Relaxed structures: F-43m InSb(110) on P43212 Y2Ge2O7(101)

3 cells of InSb(110) on 1 of Y2Ge2O7(101), with [001] along [010]; the film is strained by +4.2% and +2.0% in the plane and −2.2% along its normal. The learned potential PET-MAD placed the film on the substrate, for up to three pairs of terminations. DFT then relaxed up to 6 Å on each side of the interface, with the rest of the substrate held and the rest of the film rigid, and the same atoms of each slab alone.

The interface (32 Ge, 30 In, 112 O, 30 Sb and 32 Y atoms), relaxed in r2SCAN+rVV10:
236
Lattice="6.7994 0 0 0 14.1234 0 0 0 60.48" pbc="T T F"
O 2.421 1.468 7.333
O 5.417 2.3 7.61
O 4.048 9.104 8.139
Ge 3.869 1.827 8.23
Y 0.646 2.304 8.348
O 4.737 5.923 8.301
O 0.584 5.017 8.528
O 3.194 12.303 8.567
Y 2.759 5.39 8.665
Y 1.169 12.264 8.948
O 1.237 10.035 9.025
O 5.82 11.901 9.08
O 3.064 3.197 9.164
Ge 2.811 9.293 9.314
O 4.403 0.583 9.425
Ge 6.076 5.863 9.373
Y 5.764 9.572 9.415
Ge 4.454 12.935 9.537
O 0.821 0.243 9.556
O 2.321 7.612 9.801
O 6.211 7.47 10.168
O 0.511 2.727 10.436
O 3.81 9.962 10.62
O 2.461 5.296 10.772
O 5.648 4.997 10.907
Ge 0.949 0.079 11.284
O 1.187 12.366 11.322
O 4.352 12.832 11.304
Y 2.582 3.229 11.419
Ge 2.408 6.887 11.428
Ge 6.121 3.414 11.495
O 6.333 9.947 11.69
O 4.663 2.555 11.866
O 2.269 0.984 12.026
O 6.549 0.476 12.442
O 3.664 7.562 12.386
Y 5.854 7.772 12.513
Ge 0.654 11.067 12.52
Y 4.252 11.009 12.565
Y 4.371 0.48 12.734
O 1.148 6.968 12.663
O 0.43 3.453 12.872
O 2.148 10.304 13.054
O 2.873 4.494 13.232
O 6.273 11.735 13.622
O 5.547 5.925 13.8
Y 1.001 1.577 14.114
O 3.828 12.758 14.067
Y 0.845 5.179 14.242
Y 2.398 8.413 14.238
O 4.497 9.311 14.22
Ge 4.078 5.144 14.305
O 0.214 8.693 14.448
O 3.186 1.604 14.463
O 5.702 1.08 14.862
O 2.971 6.277 15.124
O 1.252 13.687 15.074
O 4.743 3.874 15.349
Ge 4.439 2.138 15.544
O 0.973 3.347 15.534
Ge 5.76 9.319 15.478
Ge 2.722 12.841 15.463
Y 5.954 12.913 15.467
O 2.056 11.279 15.974
O 0.526 6.104 16.226
O 5.827 10.84 16.319
O 2.427 8.662 16.494
O 3.926 13.399 16.587
O 5.456 8.223 16.839
O 4.372 2.032 17.279
Ge 1.04 3.241 17.269
Y 2.554 6.589 17.346
Ge 2.36 10.183 17.335
Ge 6.121 6.661 17.351
O 1.344 1.505 17.464
O 4.652 5.815 17.739
O 6.371 13.226 17.69
O 2.303 4.299 17.951
O 6.585 3.775 18.35
O 3.614 10.809 18.365
Ge 0.678 0.235 18.508
Y 4.245 0.2 18.571
O 1.097 10.191 18.593
Y 5.798 11.09 18.575
Y 4.401 3.802 18.699
O 0.428 6.744 18.746
O 2.148 13.577 19.014
O 2.873 7.768 19.191
O 6.273 0.885 19.581
O 5.547 9.198 19.759
O 3.828 1.908 20.027
Y 1.001 4.851 20.073
Y 0.845 8.452 20.202
Y 2.398 11.686 20.198
O 4.497 12.585 20.18
Ge 4.078 8.417 20.265
O 3.186 4.878 20.422
O 0.214 11.966 20.408
O 5.702 4.354 20.822
O 1.252 2.837 21.034
O 2.971 9.55 21.083
O 4.743 7.148 21.309
Ge 2.722 1.991 21.422
Y 5.954 2.063 21.426
Ge 5.76 12.592 21.438
Ge 4.439 5.411 21.503
O 0.973 6.621 21.494
O 2.056 0.429 21.934
O 0.526 9.377 22.186
O 5.827 14.114 22.279
O 3.926 2.549 22.546
O 2.427 11.936 22.453
O 5.456 11.497 22.799
O 4.372 5.305 23.238
Ge 1.04 6.515 23.229
Y 2.554 9.863 23.306
Ge 6.121 9.934 23.31
Ge 2.36 13.457 23.294
O 1.344 4.778 23.423
O 6.371 2.376 23.649
O 4.652 9.089 23.698
O 2.303 7.572 23.91
O 6.585 7.048 24.31
O 3.614 14.083 24.325
Y 5.798 0.24 24.535
Ge 0.678 3.509 24.468
Y 4.245 3.474 24.53
O 1.097 13.464 24.553
Y 4.401 7.075 24.659
O 0.428 10.018 24.705
O 2.148 2.727 24.973
O 2.873 11.041 25.151
O 6.273 4.158 25.541
O 5.561 12.484 25.707
O 3.825 5.178 26.04
Y 0.98 8.12 25.995
Y 2.403 0.846 26.227
O 4.505 1.71 26.225
O 3.161 8.201 26.221
Y 0.846 11.732 26.199
Ge 4.082 11.727 26.198
O 0.222 1.111 26.373
O 5.656 7.633 26.765
O 1.219 6.076 26.968
O 3.009 12.844 27.058
O 4.813 10.447 27.217
Ge 4.38 8.744 27.299
Ge 2.648 5.177 27.379
Y 5.895 5.37 27.369
O 1.03 9.854 27.413
Ge 5.803 1.706 27.451
O 2.093 3.583 27.881
O 5.891 3.299 28.169
O 0.589 12.69 28.18
O 2.404 1.032 28.538
O 3.729 5.762 28.618
O 5.713 0.76 28.951
O 4.03 8.579 28.968
Ge 1.258 9.855 29.147
Ge 2.393 2.587 29.338
Y 2.63 13.079 29.318
O 1.32 8.057 29.475
O 2.64 10.849 29.526
Ge 6.32 13.254 29.45
O 6.356 5.624 29.574
O 4.806 12.43 29.73
O 6.79 10.412 30.141
O 3.838 2.94 30.19
Y 4.715 10.239 30.243
Y 5.844 3.56 30.312
Y 3.396 7.004 30.347
Ge 0.09 7.085 30.435
O 1.113 2.781 30.57
O 0.739 13.305 30.741
O 5.458 7.859 31.015
O 1.371 6.455 31.447
Sb 3.514 0.21 32.409
In 2.081 2.626 32.63
In 1.47 12.365 32.657
Sb 3.742 4.94 32.798
Sb 2.956 9.722 32.755
In 1.962 7.109 33.414
In 4.955 0.269 34.849
Sb 0.046 2.497 34.78
In 4.903 9.745 34.808
Sb 6.598 12.058 34.917
In 5.246 4.804 35.119
Sb 6.558 7.327 35.07
Sb 3.303 0.232 37.178
In 1.645 2.586 37.178
Sb 3.303 4.94 37.178
In 1.645 7.293 37.178
Sb 3.303 9.648 37.178
In 1.645 12.001 37.178
In 5.045 0.232 39.434
Sb 6.702 2.586 39.434
In 5.045 4.939 39.434
Sb 6.702 7.294 39.434
In 5.045 9.647 39.434
Sb 6.702 12.002 39.434
Sb 3.303 0.232 41.69
In 1.645 2.586 41.69
Sb 3.303 4.94 41.69
In 1.645 7.293 41.69
Sb 3.303 9.648 41.69
In 1.645 12.001 41.69
In 5.045 0.232 43.946
Sb 6.702 2.586 43.946
In 5.045 4.939 43.946
Sb 6.702 7.294 43.946
In 5.045 9.647 43.946
Sb 6.702 12.002 43.946
Sb 3.303 0.232 46.202
In 1.645 2.586 46.202
Sb 3.303 4.94 46.202
In 1.645 7.293 46.202
Sb 3.303 9.648 46.202
In 1.645 12.001 46.202
In 5.045 0.232 48.458
Sb 6.702 2.586 48.458
In 5.045 4.939 48.458
Sb 6.702 7.294 48.458
In 5.045 9.647 48.458
Sb 6.702 12.002 48.458
Sb 3.25 0.236 50.695
Sb 3.25 4.944 50.695
Sb 3.25 9.652 50.695
In 1.607 2.59 50.761
In 1.607 7.298 50.761
In 1.607 12.005 50.761
In 5.51 0.238 52.367
In 5.51 4.946 52.367
In 5.51 9.653 52.367
Sb 0.06 2.592 53.168
Sb 0.06 7.299 53.168
Sb 0.06 12.007 53.168

The strained slab of F-43m InSb(110) alone (30 In and 30 Sb atoms), relaxed in r2SCAN+rVV10:
60
Lattice="6.7994 0 0 0 14.1234 0 0 0 34.56" pbc="T T F"
Sb 3.477 0.238 6.912
Sb 3.478 4.945 6.911
Sb 3.477 9.653 6.913
In 2.123 2.592 7.725
In 2.123 7.298 7.725
In 2.123 12.008 7.725
In 5.003 0.236 9.32
In 5.003 4.944 9.32
In 5.004 9.652 9.321
Sb 6.66 2.59 9.401
Sb 6.66 7.298 9.401
Sb 6.66 12.006 9.401
Sb 3.313 0.233 11.639
In 1.656 2.586 11.639
Sb 3.313 4.94 11.639
In 1.656 7.294 11.639
Sb 3.313 9.648 11.639
In 1.656 12.002 11.639
In 5.056 0.232 13.895
Sb 6.713 2.586 13.895
In 5.056 4.94 13.895
Sb 6.713 7.294 13.895
In 5.056 9.648 13.895
Sb 6.713 12.002 13.895
Sb 3.313 0.233 16.151
In 1.656 2.586 16.151
Sb 3.313 4.94 16.151
In 1.656 7.294 16.151
Sb 3.313 9.648 16.151
In 1.656 12.002 16.151
In 5.056 0.232 18.407
Sb 6.713 2.586 18.407
In 5.056 4.94 18.407
Sb 6.713 7.294 18.407
In 5.056 9.648 18.407
Sb 6.713 12.002 18.407
Sb 3.313 0.233 20.663
In 1.656 2.586 20.663
Sb 3.313 4.94 20.663
In 1.656 7.294 20.663
Sb 3.313 9.648 20.663
In 1.656 12.002 20.663
In 5.056 0.232 22.919
Sb 6.713 2.586 22.92
In 5.056 4.94 22.919
Sb 6.713 7.294 22.92
In 5.056 9.648 22.919
Sb 6.713 12.002 22.92
Sb 3.261 0.236 25.156
In 1.618 2.59 25.222
Sb 3.261 4.944 25.156
In 1.618 7.298 25.222
Sb 3.261 9.652 25.156
In 1.618 12.006 25.222
In 5.521 0.238 26.828
In 5.521 4.946 26.828
In 5.521 9.654 26.828
Sb 0.071 2.592 27.629
Sb 0.071 7.3 27.629
Sb 0.071 12.008 27.629

The interface (32 Ge, 30 In, 112 O, 30 Sb and 32 Y atoms), relaxed in r2SCAN+rVV10:
236
Lattice="6.7994 0 0 0 14.1234 0 0 0 60.48" pbc="T T F"
O 1.299 0.861 7.22
O 6.768 3.418 7.392
O 2.406 5.113 7.891
Y 1.887 2.928 8.1
O 1.179 12.294 8.646
Ge 0.976 14.079 8.626
Ge 5.807 3.835 8.742
O 5.418 5.524 8.915
O 4.41 2.748 8.983
O 6.113 9.876 9.092
Ge 2.733 6.063 9.247
O 2.206 0.86 9.634
O 6.398 0.31 9.681
O 3.642 7.519 9.674
Ge 0.587 10.986 9.717
Y 5.89 7.494 9.763
O 0.324 3.405 10.065
O 1.227 6.745 10.084
Y 4.346 0.94 10.154
O 2.123 10.243 10.166
Y 4.312 10.895 10.193
O 2.994 4.734 10.522
O 6.319 11.672 10.946
Y 0.964 1.578 11.406
O 3.844 12.744 11.382
O 5.551 6.183 11.524
Y 2.314 8.382 11.543
Y 0.751 5.111 11.635
O 0.143 8.705 11.723
O 4.356 9.403 11.717
Ge 4.121 5.256 11.787
O 3.147 1.777 11.887
O 5.656 1.132 12.191
O 1.266 13.7 12.445
O 2.912 6.292 12.531
O 4.804 3.92 12.71
Ge 5.75 9.303 12.834
Ge 2.733 12.839 12.806
Y 5.974 12.91 12.788
Ge 4.444 2.196 12.936
O 0.965 3.321 12.902
O 2.056 11.279 13.335
O 0.526 6.104 13.588
O 5.827 10.84 13.68
O 2.427 8.662 13.855
O 3.926 13.399 13.948
O 5.456 8.223 14.2
O 4.372 2.032 14.64
Ge 1.04 3.241 14.63
Y 2.554 6.589 14.708
Ge 6.121 6.661 14.712
Ge 2.36 10.183 14.696
O 1.344 1.505 14.825
O 4.652 5.815 15.1
O 6.371 13.226 15.051
O 2.303 4.299 15.312
O 6.585 3.775 15.711
O 3.614 10.809 15.726
Ge 0.678 0.235 15.869
Y 4.245 0.2 15.932
Y 5.798 11.09 15.936
O 1.097 10.191 15.954
Y 4.401 3.802 16.061
O 0.428 6.744 16.107
O 2.148 13.577 16.375
O 2.873 7.768 16.552
O 6.273 0.885 16.943
O 5.547 9.198 17.12
O 3.828 1.908 17.388
Y 1.001 4.851 17.434
O 4.497 12.585 17.541
Ge 4.078 8.417 17.626
Y 0.845 8.452 17.563
Y 2.398 11.686 17.559
O 3.186 4.878 17.784
O 0.214 11.966 17.768
O 5.702 4.354 18.183
O 1.252 2.837 18.395
O 2.971 9.55 18.444
O 4.743 7.148 18.67
Ge 2.722 1.991 18.783
Y 5.954 2.063 18.787
Ge 5.76 12.592 18.799
Ge 4.439 5.411 18.865
O 0.973 6.621 18.855
O 2.056 0.429 19.295
O 0.526 9.377 19.547
O 5.827 14.114 19.64
O 2.427 11.936 19.814
O 3.926 2.549 19.907
O 5.456 11.497 20.16
O 4.372 5.305 20.599
Ge 1.04 6.515 20.59
Y 2.554 9.863 20.667
Ge 6.121 9.934 20.671
Ge 2.36 13.457 20.656
O 1.344 4.778 20.784
O 6.371 2.376 21.01
O 4.652 9.089 21.059
O 2.303 7.572 21.271
O 6.585 7.048 21.671
O 3.614 14.083 21.686
Ge 0.678 3.509 21.829
Y 5.798 0.24 21.896
Y 4.245 3.474 21.891
O 1.097 13.464 21.914
Y 4.401 7.075 22.02
O 0.428 10.018 22.066
O 2.148 2.727 22.334
O 2.873 11.041 22.512
O 6.273 4.158 22.902
O 5.547 12.472 23.08
O 3.828 5.182 23.348
Y 1.001 8.124 23.394
Y 2.398 0.836 23.518
O 4.497 1.735 23.5
Y 0.845 11.726 23.523
Ge 4.078 11.691 23.585
O 0.214 1.117 23.728
O 3.186 8.151 23.743
O 5.702 7.627 24.143
O 1.252 6.111 24.355
O 2.971 12.824 24.404
O 4.743 10.421 24.63
Ge 2.722 5.265 24.743
Y 5.954 5.337 24.747
Ge 5.76 1.742 24.758
Ge 4.439 8.685 24.824
O 0.973 9.894 24.815
O 2.056 3.702 25.254
O 0.526 12.651 25.507
O 5.827 3.263 25.6
O 2.427 1.086 25.774
O 3.926 5.822 25.867
O 5.473 0.655 26.139
O 4.359 8.575 26.546
Ge 1.032 9.754 26.526
Ge 2.293 2.603 26.639
Ge 6.122 13.203 26.629
O 1.337 8.027 26.687
Y 2.561 13.156 26.66
O 6.379 5.646 26.955
O 4.644 12.379 27.015
O 2.271 10.823 27.215
O 6.555 10.318 27.552
O 0.913 2.425 27.738
O 3.465 3.26 27.758
Y 5.742 3.545 27.845
Y 4.297 6.749 27.825
Ge 0.688 6.782 27.767
Y 4.368 10.342 27.97
O 0.411 13.291 28.071
O 2.177 5.996 28.213
O 2.805 0.345 28.488
O 6.265 7.465 28.788
O 5.472 1.818 29.229
O 3.821 8.428 29.247
Y 0.951 11.211 29.285
Y 0.753 0.933 29.376
O 4.625 4.933 29.498
Ge 3.984 0.974 29.615
O 0.323 4.357 29.572
O 3.095 11.599 29.58
Y 2.49 4.371 29.672
O 5.61 10.896 29.962
O 1.219 9.17 30.1
O 4.838 13.745 30.362
O 2.786 1.985 30.532
Ge 2.642 8.253 30.592
Y 5.793 8.545 30.7
Ge 4.409 12.042 30.665
Ge 5.939 4.957 30.768
O 2.379 6.523 30.947
O 5.884 6.538 31.439
O 3.671 9.029 31.787
O 4.252 11.88 32.345
Sb 0.867 13.01 32.342
In 2.16 1.363 32.746
Sb 0.354 3.766 32.852
In 1.671 6.372 33.017
In 2.765 10.6 33.133
Sb 0.522 8.892 33.33
In 5.88 13.166 34.705
Sb 3.973 1.34 34.965
Sb 3.814 6.073 34.97
In 5.465 3.762 35.186
In 5.438 8.387 35.295
Sb 4.225 10.905 35.446
In 2.196 1.378 37.34
Sb 0.538 3.732 37.34
In 2.196 6.086 37.34
Sb 0.538 8.44 37.34
In 2.196 10.794 37.34
Sb 0.538 13.148 37.34
Sb 3.938 1.378 39.596
In 5.596 3.732 39.596
Sb 3.938 6.086 39.596
In 5.596 8.44 39.596
Sb 3.938 10.794 39.596
In 5.596 13.148 39.596
In 2.196 1.378 41.852
Sb 0.538 3.732 41.852
In 2.196 6.086 41.852
Sb 0.538 8.44 41.852
In 2.196 10.794 41.852
Sb 0.538 13.148 41.852
Sb 3.938 1.378 44.108
In 5.596 3.732 44.108
Sb 3.938 6.086 44.108
In 5.596 8.44 44.108
Sb 3.938 10.794 44.108
In 5.596 13.148 44.108
In 2.196 1.378 46.364
Sb 0.538 3.732 46.364
In 2.196 6.086 46.364
Sb 0.538 8.44 46.364
In 2.196 10.794 46.364
Sb 0.538 13.148 46.364
Sb 3.938 1.378 48.62
In 5.596 3.732 48.62
Sb 3.938 6.086 48.62
In 5.596 8.44 48.62
Sb 3.938 10.794 48.62
In 5.596 13.148 48.62
In 2.233 1.382 50.923
Sb 0.59 3.736 50.857
In 2.233 6.09 50.923
Sb 0.59 8.444 50.857
In 2.233 10.798 50.923
Sb 0.59 13.152 50.857
In 5.13 3.738 52.529
In 5.13 8.446 52.529
In 5.13 13.154 52.529
Sb 3.781 1.384 53.33
Sb 3.781 6.092 53.33
Sb 3.781 10.8 53.33
